Relaxed surfaces of Mo2O3 (P21/m)

Miller indices refer to the conventional cell with roughly a = 5.2 Å, b = 2.8 Å, c = 7.3 Å, beta = 102.4°. A slab's termination, or an adsorbate's site, needn't be the most stable one. Unless it was free, the lattice is the bulk crystal's, which may come from another functional.

A (10-1) slab (12 Mo and 18 O atoms), relaxed in r2SCAN:
30
Lattice="2.8233 0 0 0 8.2991 0 0 0 26.5503" pbc="T T F"
O 0.706 5.801 7.245
O 2.117 3.129 7.448
O 2.117 0.019 7.787
Mo 0.706 1.556 7.761
Mo 0.706 4.3 8.64
Mo 2.117 6.316 8.594
O 0.706 2.329 9.595
Mo 2.117 0.78 9.733
O 2.117 4.846 9.962
O 0.706 7.419 10.041
O 2.117 0.868 11.88
O 0.706 3.518 11.935
Mo 0.706 7.476 12.244
O 2.117 5.965 12.448
Mo 0.706 2.01 13.283
Mo 2.117 3.997 13.267
O 0.706 0.042 14.102
Mo 2.117 6.83 14.306
O 2.117 2.489 14.616
O 0.706 5.138 14.67
O 2.117 6.887 16.51
O 0.706 1.161 16.589
Mo 0.706 5.227 16.817
O 2.117 3.678 16.955
Mo 2.117 1.706 17.911
Mo 0.706 7.99 17.956
Mo 2.117 4.451 18.789
O 0.706 5.987 18.763
O 0.706 2.878 19.103
O 2.117 0.206 19.305

A (10-2) slab (16 Mo and 24 O atoms), relaxed in r2SCAN:
40
Lattice="2.8233 0 0 0 11.5471 0 0 0 26.8747" pbc="T T F"
O 0.706 6.451 7.129
O 0.706 9.489 7.435
O 0.706 3.851 7.645
Mo 2.117 5.273 7.892
O 2.117 0.993 8.706
Mo 0.706 7.796 8.702
Mo 2.117 10.011 8.81
Mo 0.706 2.439 9.257
O 2.117 4.151 9.801
O 2.117 8.474 9.975
O 0.706 10.829 10.492
Mo 2.117 0.925 10.771
O 0.706 6.474 10.781
O 0.706 2.375 11.283
Mo 0.706 4.548 11.42
Mo 2.117 6.42 12.259
O 2.117 8.51 12.29
Mo 0.706 10.004 12.579
O 2.117 0.165 12.856
O 2.117 4.494 12.853
O 0.706 2.604 14.022
O 0.706 6.933 14.018
Mo 2.117 8.642 14.296
Mo 0.706 0.679 14.615
O 0.706 10.136 14.585
Mo 2.117 2.55 15.455
O 2.117 4.723 15.591
O 2.117 0.624 16.093
Mo 0.706 6.174 16.104
O 2.117 7.817 16.383
O 0.706 10.171 16.899
O 0.706 2.947 17.074
Mo 2.117 4.66 17.618
Mo 0.706 8.635 18.064
O 0.706 6.106 18.168
Mo 2.117 10.85 18.173
Mo 0.706 1.825 18.982
O 2.117 3.247 19.23
O 2.117 9.157 19.44
O 2.117 0.647 19.745
